Relaxed point defects in KBa7TeIV4O16 (P1)

Each is one defect in a periodic cell, named by the atoms that it adds and removes. Nearby atoms may have rearranged, and its site needn't be the most stable one. Unless it was free, the lattice is the bulk crystal's, which may come from another functional.

N in place of one O atom (Ba14I2K2NO31Te2V8, charge -1), loosely relaxed in r2SCAN:
60
Lattice="6.5418 -3.9841 -7.5448 -5.8138 5.0015 -7.5443 6.5029 9.0961 -0.0514" pbc="T T T"
O 3.049 3.673 -14.411
V 2.602 5.292 -14.071
Ba 5.214 7.585 -13.77
Ba 0.838 2.534 -13.311
O 3.077 5.901 -12.528
V 6.816 5.003 -12.05
O 6.929 6.663 -11.551
O 2.893 2.708 -11.504
O 5.948 4.05 -10.925
O 0.518 1.489 -10.727
I 3.665 8.968 -10.744
O 2.894 0.093 -10.333
V 2.202 1.66 -10.347
Ba 3.602 4.749 -9.952
O 0.843 5.079 -9.834
Ba -1.176 3.102 -9.371
Ba 8.249 3.192 -9.4
Ba 6.908 8.14 -9.333
O 2.446 2.358 -8.801
N 9.128 6.905 -8.668
V 10.253 5.674 -8.433
V 0.745 5.739 -8.243
O -0.415 6.98 -8.211
Ba 4.379 -0.051 -8.065
O 5.307 -2.651 -7.979
O 2.288 6.426 -7.858
Ba 1.492 9.175 -7.925
O 9.133 1.252 -7.769
O -0.301 1.238 -7.688
O 9.636 4.48 -7.289
O 0.233 4.477 -7.204
Te 5.262 3.746 -7.084
Te 2.459 12.726 -7.031
O 5.96 7.748 -6.831
O 6.703 0.281 -6.567
O 3.798 9.33 -6.455
V 5.515 9.366 -6.48
Ba 1.678 2.484 -6.197
O 2.587 -0.069 -6.063
O -0.428 9.027 -6.071
K 7.929 6.173 -5.871
K -1.591 6.175 -5.67
Ba 3.771 6.643 -5.64
O -0.443 0.85 -4.905
O 4.887 -0.738 -4.573
O 1.852 8.322 -4.587
V 3.31 -0.082 -4.504
Ba 6.252 1.813 -4.348
Ba 3.271 10.789 -4.143
O 3.428 1.585 -4.014
O 5.941 6.555 -3.956
O 2.469 -1.004 -3.337
I 0.142 3.997 -3.257
O 3.511 5.5 -3.134
V 5.205 5.572 -2.774
O 5.791 3.95 -2.72
Ba 6.578 8.684 -2.432
O 3.929 8.835 -2.44
Ba 3.301 3.051 -1.79
O 5.529 6.236 -1.224

N in place of one O atom (Ba14I2K2NO31Te2V8, charge +1), loosely relaxed in r2SCAN:
60
Lattice="6.5418 -3.9841 -7.5448 -5.8138 5.0015 -7.5443 6.5029 9.0961 -0.0514" pbc="T T T"
O 3.063 3.688 -14.339
V 2.604 5.317 -14.11
Ba 5.262 7.577 -13.863
Ba 0.968 2.507 -13.05
O 3.075 6.033 -12.609
V 6.948 5.065 -12.051
O 7.124 6.724 -11.577
O 3.142 2.716 -11.391
O 6.058 4.19 -10.877
I 3.82 9.089 -10.861
O 0.828 1.719 -10.338
Ba 3.657 5.038 -10.202
O 3.037 0.116 -10.145
V 2.56 1.788 -10.078
O 0.863 5.076 -9.94
Ba 8.222 3.041 -9.564
Ba 7.029 8.284 -9.4
Ba -1.199 3.131 -9.33
N 3.069 2.484 -8.507
O 9.051 6.954 -8.376
V 10.096 5.607 -8.3
V 0.805 5.743 -8.346
O -0.341 6.999 -8.295
O 2.353 6.46 -8.051
Ba 1.487 9.196 -8.071
Ba 4.396 -0.168 -7.87
O 9.137 1.213 -7.846
O -0.344 1.208 -7.675
O 11.629 6.148 -7.713
Te 4.605 3.32 -7.426
O 9.369 4.364 -7.362
O 0.323 4.517 -7.25
Te 2.42 12.762 -7.07
O 5.877 7.659 -6.964
O 6.706 0.314 -6.572
O 3.735 9.287 -6.537
V 5.448 9.268 -6.543
Ba 1.472 2.432 -6.071
O -0.324 9.068 -6.062
O 2.472 -0.086 -6.013
Ba 3.645 6.596 -5.77
K -1.474 6.216 -5.69
K 7.941 6.403 -5.727
O 5.957 9.818 -4.988
O 4.825 -0.752 -4.639
O 1.942 8.288 -4.56
V 3.246 -0.102 -4.48
Ba 6.147 1.751 -4.374
Ba 3.37 10.902 -4.281
O 5.814 6.559 -4.086
O 3.391 1.557 -3.986
O 2.397 -1.051 -3.34
O 3.438 5.405 -3.276
I 0.048 3.819 -3.108
O 5.788 3.951 -2.886
V 5.125 5.539 -2.908
Ba 6.491 8.642 -2.43
O 3.779 8.973 -2.349
Ba 3.299 2.984 -1.766
O 5.424 6.23 -1.362

N in place of one O atom (Ba14I2K2NO31Te2V8, atomic moments summing to 0.6 μB), loosely relaxed in r2SCAN:
60
Lattice="6.5418 -3.9841 -7.5448 -5.8138 5.0015 -7.5443 6.5029 9.0961 -0.0514" pbc="T T T"
O 3.055 3.669 -14.408
V 2.605 5.291 -14.107
Ba 5.251 7.545 -13.811
Ba 0.922 2.515 -13.138
O 3.092 5.946 -12.586
V 6.935 5.022 -12.056
O 7.089 6.682 -11.572
O 3.044 2.692 -11.491
O 6.057 4.123 -10.895
I 3.751 9.041 -10.843
O 0.685 1.577 -10.533
O 2.982 0.013 -10.234
V 2.429 1.683 -10.223
Ba 3.62 4.831 -10.118
O 0.837 5.089 -9.913
Ba 8.224 3.08 -9.504
Ba -1.148 3.102 -9.383
Ba 6.986 8.233 -9.404
N 2.84 2.37 -8.68
V 10.133 5.659 -8.314
V 0.771 5.751 -8.321
O -0.372 7.01 -8.274
O 9.042 6.967 -8.348
Ba 4.375 -0.032 -7.965
O 2.319 6.452 -7.99
Ba 1.487 9.183 -8.042
O 5.183 -2.844 -7.791
O 9.138 1.228 -7.82
O -0.325 1.207 -7.69
O 9.493 4.419 -7.311
O 0.267 4.509 -7.254
Te 4.971 3.533 -7.203
Te 2.4 12.731 -7.093
O 5.91 7.678 -6.935
O 6.707 0.293 -6.574
O 3.755 9.293 -6.546
V 5.469 9.29 -6.537
Ba 1.585 2.461 -6.183
O -0.335 9.036 -6.068
O 2.511 -0.095 -6.025
Ba 3.705 6.589 -5.765
K -1.522 6.199 -5.702
K 7.93 6.365 -5.735
O 5.967 9.844 -4.985
O 4.842 -0.763 -4.599
O 1.943 8.28 -4.578
V 3.271 -0.09 -4.487
Ba 6.213 1.783 -4.371
Ba 3.355 10.895 -4.301
O 3.428 1.575 -4.016
O 5.839 6.594 -4.036
O 2.409 -1.008 -3.329
I 0.086 3.845 -3.173
O 3.448 5.455 -3.241
V 5.135 5.572 -2.866
O 5.785 3.978 -2.833
Ba 6.497 8.682 -2.439
O 3.753 8.991 -2.358
Ba 3.302 3.012 -1.801
O 5.416 6.259 -1.319

N in place of one O atom (Ba14I2K2NO31Te2V8, charge +2, atomic moments summing to 0.6 μB), loosely relaxed in r2SCAN:
60
Lattice="6.5418 -3.9841 -7.5448 -5.8138 5.0015 -7.5443 6.5029 9.0961 -0.0514" pbc="T T T"
O 2.44 3.757 -14.631
Ba 5.394 7.439 -13.681
Ba 0.809 2.324 -13.177
O 5.844 4.848 -12.898
O 2.767 5.801 -12.622
V 6.886 5.042 -11.57
O 7.294 6.719 -11.595
O 2.909 2.617 -11.464
I 3.709 8.798 -10.707
O 0.594 1.493 -10.521
V 2.286 1.655 -10.191
Ba 3.289 4.905 -10.183
O 2.918 0.055 -10.133
N 6.134 4.663 -9.928
O 0.507 5.252 -9.915
Ba 8.619 2.934 -9.348
Ba -1.305 3.003 -9.333
Ba 6.982 8.077 -9.276
O 2.619 2.455 -8.704
V 10.347 5.653 -8.363
O 9.18 6.893 -8.407
V 0.543 5.743 -8.253
O 5.362 -2.696 -7.973
Ba 4.542 -0.066 -7.995
Te 5.915 4.574 -7.978
O -0.49 7.075 -7.982
O 2.152 6.262 -7.867
Ba 1.409 9.076 -7.85
O 9.536 1.075 -7.724
O 6.069 10.186 -7.742
O -0.003 4.413 -7.326
O 9.886 4.446 -7.231
O 6.792 1.202 -7.103
Te 2.413 12.648 -7.096
O 5.89 7.605 -6.788
V 8.282 0.433 -6.729
V 5.42 9.216 -6.471
O 3.696 9.182 -6.37
O 2.459 -0.014 -6.186
Ba 1.393 2.455 -6.216
K -1.722 6.19 -5.719
K 8.123 6.352 -5.72
Ba 3.589 6.588 -5.629
O 4.952 -0.5 -5.156
O 6.002 9.856 -4.978
V 3.361 0.022 -4.739
Ba 6.224 1.924 -4.511
O 3.459 1.698 -4.279
O 1.749 8.075 -4.284
Ba 3.458 10.934 -4.219
O 5.936 6.35 -4.081
O 2.654 -0.961 -3.519
I 0.104 4.072 -3.312
O 3.556 5.247 -3.244
V 5.239 5.399 -2.846
O 5.861 3.804 -2.697
Ba 6.627 8.521 -2.547
O 3.932 8.908 -2.379
Ba 3.231 2.84 -1.823
O 5.494 6.172 -1.339
